Relaxed point defects in Ag2CdSnTe4 (I-42m)

Each is one defect in a periodic cell, named by the atoms that it adds and removes. Nearby atoms may have rearranged, and its site needn't be the most stable one. Unless it was free, the lattice is the bulk crystal's, which may come from another functional.

Cd in place of one Ag atom (Ag31Cd17Sn16Te64, charge +1), relaxed in r2SCAN:
128
Lattice="12.9154 12.9154 0 -12.9154 12.9154 0 0 12.9154 13.0303" pbc="T T T"
Sn 3.227 9.701 0.004
Sn 9.689 9.691 0.004
Cd -0.006 12.918 0.005
Cd 6.446 12.913 0.001
Sn -3.228 16.149 0
Sn 3.226 16.157 -0.001
Cd -6.448 19.371 0.004
Cd 0.001 19.364 0.004
Te 1.673 4.851 1.641
Te 11.243 14.513 1.632
Te -1.651 8.117 1.675
Te 4.808 8.096 1.669
Te -4.817 11.267 1.689
Te 1.64 11.275 1.683
Te 8.102 11.276 1.677
Te -8.095 14.552 1.682
Te -1.651 14.561 1.674
Te 4.801 14.557 1.669
Te -4.815 17.723 1.679
Te 1.634 17.72 1.682
Te 8.083 17.723 1.688
Te -1.654 21.005 1.672
Te 4.804 21.011 1.68
Te 1.635 24.159 1.68
Ag -3.24 6.473 3.223
Ag -9.674 12.893 3.221
Ag -0.004 9.707 3.257
Ag 6.459 9.693 3.251
Ag -3.218 12.92 3.256
Ag 3.231 12.923 3.259
Cd -12.915 16.143 3.259
Ag -6.443 16.145 3.258
Ag -0.005 16.146 3.259
Ag 6.435 16.146 3.258
Ag -9.659 19.394 3.295
Ag -3.221 19.364 3.259
Ag 3.225 19.367 3.254
Ag -0.005 22.578 3.257
Ag 6.452 22.605 3.264
Ag -3.235 25.819 3.292
Te 1.59 8.054 4.826
Te -1.577 11.334 4.845
Te 4.881 11.33 4.835
Te -4.862 14.493 4.831
Te 1.587 14.497 4.83
Te 8.029 14.495 4.833
Te -8.017 17.784 4.842
Te -1.575 17.782 4.841
Te 4.873 17.786 4.84
Te -4.869 20.948 4.824
Te 1.591 20.945 4.835
Te 8.051 20.95 4.834
Te -1.578 24.224 4.836
Te 4.873 24.245 4.846
Te 11.297 17.812 4.885
Te 1.629 27.377 4.873
Cd -3.23 9.693 6.509
Sn -6.454 12.925 6.51
Sn 0.004 12.927 6.514
Sn 6.45 12.916 6.522
Cd -3.226 16.144 6.51
Cd 3.222 16.14 6.509
Cd -9.641 16.18 6.545
Sn -12.872 19.405 6.536
Sn -6.45 19.39 6.522
Sn -0.005 19.379 6.513
Sn 6.45 19.383 6.509
Cd -9.675 22.615 6.522
Cd -3.241 22.584 6.519
Cd 3.224 22.592 6.511
Sn -0.047 25.817 6.536
Cd -3.28 29.018 6.547
Te 1.571 11.324 8.189
Te -1.593 14.492 8.191
Te 4.866 14.5 8.194
Te -4.879 17.782 8.187
Te 1.581 17.788 8.181
Te 8.032 17.796 8.191
Te 11.32 20.943 8.19
Te -8.052 20.952 8.198
Te -1.584 20.956 8.197
Te 4.868 20.956 8.196
Te -4.877 24.242 8.188
Te 8.031 24.241 8.186
Te 1.577 24.256 8.183
Te -1.596 27.42 8.21
Te 4.868 27.402 8.2
Te 1.578 30.688 8.2
Ag 0.007 16.143 9.749
Ag -3.235 12.914 9.763
Ag 3.229 12.909 9.764
Ag -6.448 16.136 9.771
Ag 6.455 16.153 9.774
Ag -3.233 19.378 9.765
Ag 3.225 19.378 9.764
Ag 9.682 19.376 9.78
Ag -6.451 22.6 9.773
Ag 0.011 22.603 9.773
Ag 6.463 22.601 9.771
Ag -3.24 25.83 9.783
Ag 3.226 25.831 9.781
Ag 0.003 29.056 9.795
Ag 3.231 32.286 9.781
Ag 0.001 35.507 9.77
Te 1.644 14.554 11.342
Te -1.626 17.725 11.335
Te -8.096 24.183 11.347
Te -1.636 24.181 11.348
Te 4.819 24.177 11.345
Te 11.269 24.176 11.339
Te 4.825 30.631 11.347
Te 4.806 17.73 11.354
Te -4.805 21.009 11.358
Te 1.66 21.015 11.355
Te 8.108 21.018 11.356
Te -4.813 27.478 11.357
Te 1.653 27.468 11.364
Te 8.12 27.468 11.363
Te -1.643 30.641 11.352
Te 1.65 33.925 11.359
Sn -3.249 16.194 13.009
Cd -6.471 19.379 13.025
Cd -0.04 19.416 13.002
Sn -9.677 22.6 13.024
Sn -3.238 22.619 13.024
Cd -12.875 25.778 12.994
Cd -6.446 25.818 13.026
Sn -9.663 29.023 13.009

Ag in place of one Cd atom (Ag33Cd15Sn16Te64, charge -1), relaxed in r2SCAN:
128
Lattice="12.9154 12.9154 0 -12.9154 12.9154 0 0 12.9154 13.0303" pbc="T T T"
Cd -0.003 6.427 0
Sn -3.231 9.691 0.005
Cd -6.486 12.911 0.004
Cd -0.003 12.913 0.002
Cd 6.479 12.912 0.004
Ag 12.906 12.913 0.004
Sn 9.707 16.132 0.046
Sn 3.231 16.157 0.007
Cd -0.004 19.395 0.001
Cd 6.459 19.37 0.005
Sn 3.208 22.629 0.05
Te 11.302 14.527 1.638
Te 1.605 24.215 1.648
Te 1.648 4.798 1.674
Te -1.647 8.094 1.671
Te 4.805 8.101 1.678
Te -4.823 11.267 1.681
Te 1.639 11.264 1.683
Te 8.108 11.259 1.674
Te -8.123 14.561 1.669
Te -1.657 14.558 1.675
Te 4.809 14.555 1.675
Te -4.821 17.721 1.685
Te 1.634 17.729 1.682
Te 8.091 17.734 1.679
Te -1.663 21.027 1.663
Te 4.818 21.001 1.674
Ag 9.715 12.937 3.223
Ag 12.891 16.131 3.228
Ag 0.019 22.618 3.229
Ag 3.211 25.801 3.233
Ag -3.223 6.455 3.26
Ag -0.004 9.683 3.267
Ag 6.464 9.694 3.254
Ag -3.23 12.914 3.267
Ag 3.238 12.911 3.267
Ag -6.473 16.137 3.253
Ag -0.007 16.149 3.266
Ag 6.466 16.144 3.261
Ag -9.687 19.363 3.253
Ag -3.221 19.381 3.25
Ag 3.235 19.375 3.263
Ag 6.452 22.6 3.261
Te 1.595 8.032 4.84
Te -4.873 14.498 4.841
Te 1.59 14.495 4.842
Te 8.063 14.483 4.821
Te -8.033 17.786 4.844
Te 11.347 17.777 4.832
Te -4.868 20.951 4.834
Te 1.582 20.959 4.827
Te 8.053 20.954 4.841
Te -1.576 24.241 4.83
Te 4.877 24.249 4.838
Te 1.588 27.408 4.821
Te -1.576 11.329 4.854
Te 4.888 11.325 4.854
Te -1.581 17.792 4.851
Te 4.882 17.78 4.85
Sn -0.014 6.469 6.514
Cd 3.22 9.694 6.524
Sn -6.461 12.918 6.517
Sn 0.002 12.925 6.531
Sn 6.458 12.942 6.519
Cd -3.225 16.138 6.524
Cd 3.231 16.142 6.532
Cd 9.685 16.144 6.5
Sn -6.459 19.383 6.518
Sn 0.012 19.38 6.52
Sn 6.458 19.382 6.518
Cd -3.225 22.608 6.51
Cd 3.227 22.6 6.506
Cd 9.685 22.601 6.53
Sn -0.004 25.84 6.503
Cd 3.218 29.054 6.505
Te 1.578 11.33 8.205
Te -1.591 14.496 8.21
Te 4.854 14.486 8.215
Te -4.881 17.786 8.191
Te 1.572 17.776 8.202
Te 8.041 17.785 8.184
Te -1.596 20.945 8.192
Te -8.049 20.954 8.2
Te 4.866 20.958 8.194
Te 11.336 20.967 8.206
Te -4.887 24.239 8.184
Te 1.574 24.244 8.182
Te 8.04 24.254 8.193
Te -1.594 27.411 8.191
Te 4.868 27.418 8.191
Te 1.578 30.708 8.18
Ag 3.206 12.941 9.817
Ag -6.448 16.142 9.78
Ag 0.034 16.122 9.804
Ag -3.224 19.359 9.786
Ag 3.232 19.369 9.776
Ag 9.686 19.386 9.771
Ag -6.46 22.605 9.784
Ag 0.002 22.593 9.768
Ag 6.471 22.604 9.773
Ag 12.898 22.627 9.81
Ag -3.239 25.83 9.769
Ag 3.227 25.834 9.768
Ag 9.695 25.817 9.804
Ag -6.454 29.059 9.771
Ag 0.004 29.065 9.767
Ag 3.217 32.3 9.779
Te -1.64 24.178 11.349
Te 4.815 30.64 11.347
Te 1.614 14.523 11.405
Te -1.647 17.705 11.359
Te 4.829 17.727 11.355
Te -4.803 21.013 11.357
Te 1.648 21.006 11.361
Te 8.099 21.005 11.363
Te -8.11 24.168 11.362
Te 4.821 24.183 11.351
Te 11.301 24.219 11.381
Te -4.812 27.466 11.364
Te 1.652 27.475 11.361
Te 8.118 27.484 11.37
Te -1.64 30.642 11.351
Te 1.659 33.943 11.37
Sn 3.21 16.132 12.992
Cd 6.455 19.371 13.029
Sn 3.229 22.607 13.028
Sn 9.705 22.635 12.986
Sn -3.234 29.07 13.028

One Ag vacancy (Ag31Cd16Sn16Te64, charge -1), relaxed in r2SCAN:
127
Lattice="12.9154 12.9154 0 -12.9154 12.9154 0 0 12.9154 13.0303" pbc="T T T"
Sn 3.199 3.277 0.042
Cd 6.445 6.461 0.004
Sn -3.215 9.676 0.022
Sn 3.221 9.682 0.002
Sn 9.689 9.713 0.001
Cd -6.471 12.922 0.013
Cd -0.001 12.91 0
Cd 6.463 12.914 0.009
Sn 9.696 16.128 0.031
Sn -3.231 16.159 0.001
Sn 3.227 16.152 0.004
Cd 6.46 19.372 0.014
Sn 3.207 22.64 0.02
Cd 0.054 6.366 0.092
Cd 12.856 13.01 0.084
Te -1.663 8.058 1.695
Te 4.776 8.079 1.691
Te -4.822 11.26 1.682
Te 1.631 11.257 1.682
Te 8.116 11.284 1.7
Te -8.129 14.549 1.674
Te -1.656 14.556 1.674
Te 4.808 14.562 1.681
Te -4.827 17.724 1.686
Te 1.638 17.731 1.683
Te 8.107 17.742 1.684
Te -1.65 21.026 1.673
Te 4.801 21.029 1.673
Te 1.641 24.231 1.705
Te 1.5 4.595 1.799
Te 11.372 14.766 1.769
Ag 3.129 6.368 3.148
Ag 6.449 9.686 3.245
Ag 9.79 12.991 3.157
Ag -0.005 9.656 3.262
Ag -3.232 12.911 3.262
Ag 3.233 12.907 3.256
Ag -6.488 16.148 3.26
Ag -0.005 16.148 3.26
Ag 6.48 16.144 3.263
Ag -3.228 19.381 3.256
Ag 3.24 19.378 3.262
Ag -0.003 22.631 3.258
Ag 6.446 22.611 3.281
Ag 9.765 19.275 3.367
Ag 3.152 25.946 3.368
Te 11.551 17.659 4.728
Te 1.384 27.538 4.747
Te 1.602 8.014 4.833
Te -1.574 11.322 4.841
Te 4.886 11.33 4.848
Te -4.875 14.5 4.836
Te 1.591 14.494 4.836
Te 8.088 14.486 4.817
Te -8.078 17.791 4.828
Te -1.579 17.792 4.847
Te 4.888 17.784 4.848
Te -4.879 20.949 4.837
Te 8.061 20.932 4.821
Te 1.587 20.959 4.831
Te -1.587 24.262 4.849
Te 4.857 24.276 4.833
Cd 9.778 16.2 6.432
Cd 3.137 29.007 6.442
Cd 3.216 9.673 6.502
Sn -6.473 12.936 6.519
Sn -0.006 12.926 6.517
Sn 6.476 12.943 6.502
Cd -3.236 16.146 6.52
Cd 3.229 16.147 6.523
Sn -6.483 19.366 6.501
Sn 0.004 19.386 6.52
Sn 6.47 19.379 6.519
Sn 12.876 19.36 6.479
Cd -3.227 22.61 6.506
Cd 3.229 22.612 6.513
Cd 9.679 22.596 6.515
Sn 0.031 25.861 6.493
Te 1.581 11.333 8.184
Te -1.586 14.505 8.203
Te 4.871 14.495 8.196
Te -4.891 17.788 8.186
Te 1.569 17.782 8.198
Te 8.066 17.764 8.157
Te -1.6 20.949 8.197
Te -8.05 20.953 8.195
Te 4.868 20.951 8.191
Te 11.326 20.96 8.191
Te -4.887 24.242 8.187
Te 1.573 24.236 8.189
Te 8.03 24.253 8.184
Te -1.594 27.4 8.181
Te 4.833 27.434 8.17
Te 1.572 30.719 8.171
Ag 0.005 29.061 9.742
Ag -0.002 9.704 9.782
Ag 3.222 12.926 9.782
Ag 0.001 16.147 9.813
Ag -3.238 19.367 9.786
Ag 3.223 19.375 9.783
Ag 9.682 19.373 9.767
Ag -6.46 22.602 9.774
Ag 0.003 22.585 9.784
Ag 6.46 22.605 9.774
Ag -3.226 25.826 9.769
Ag 3.221 25.837 9.769
Ag 9.685 25.839 9.783
Ag -6.441 29.062 9.768
Ag 6.443 29.061 9.77
Ag 3.21 32.293 9.768
Te -1.634 30.635 11.345
Te 1.664 14.56 11.383
Te -1.656 17.728 11.374
Te 4.819 17.718 11.359
Te -4.81 21.022 11.365
Te 1.627 20.98 11.396
Te 8.113 21.021 11.366
Te -8.1 24.18 11.353
Te -1.641 24.172 11.357
Te 4.812 24.181 11.358
Te 11.296 24.217 11.383
Te -4.802 27.466 11.363
Te 1.645 27.479 11.358
Te 8.097 27.476 11.363
Te 4.809 30.649 11.353
Te 1.65 33.943 11.364
Cd -0.005 32.296 13.027
